Hf2CdC (Cmcm)

This crystal was derived from Hf2ZnC (Cmcm; itself a constructed crystal) by replacing Zn by Cd.

We optimised the atoms and lattice with plane-wave r2SCAN in VASP, keeping the symmetry. For comparison we relaxed it with PBEsol (VASP) and the machine-learned potential PET-OMAD-S.

Computing times, on virtual CPUs of a shared AMD EPYC server
Method | k-points | One run
r2SCAN (VASP) | 11×8×11 | 3.4 min on 16 CPUs
PBEsol (VASP) | 11×8×11 | 2.8 min on 6 CPUs
PET-OMAD-S | n/a | under 1 s on 1 CPU
One run is the wall time to compute the 8-atom cell from scratch, at fixed geometry with those k-points, plus any analysis of its bands, orbitals and charges, which differs between methods.

The formation energy's elemental references include diamond-cubic C. The density of states is a broadened average over interpolated bands, and can be 20% or more from the value at the Fermi level itself.

The crystal is orthorhombic (Cmcm). Its primitive cell in POSCAR format:
Hf2CdC
1.0
3.2634 0 0
0 0 4.5958
1.6317 -9.0682 0
C Cd Hf
2 2 4
Direct
0.7 0.75 0.6001
0.3 0.25 0.3999
0.4561 0.75 0.0879
0.5439 0.25 0.9121
0.1172 0.75 0.7655
0.8828 0.25 0.2345
0.2879 0.75 0.4241
0.7121 0.25 0.5759

Property | r2SCAN | PBEsol | PET-OMAD-S
Formation energy (eV/atom) | −0.698 | −0.645 | −0.619
Volume per atom (Å³) | 17.00 | 16.62 | 16.65
Bulk modulus (GPa) | n/a | n/a | 119
Density of states at E_F (states/eV per atom) | 0.32 | 0.35 | n/a

It has no band gap in r2SCAN, and the states at the Fermi level are mainly Hf d.

At 0 K, PET-OMAD-S finds no imaginary vibration in a supercell of 64 atoms.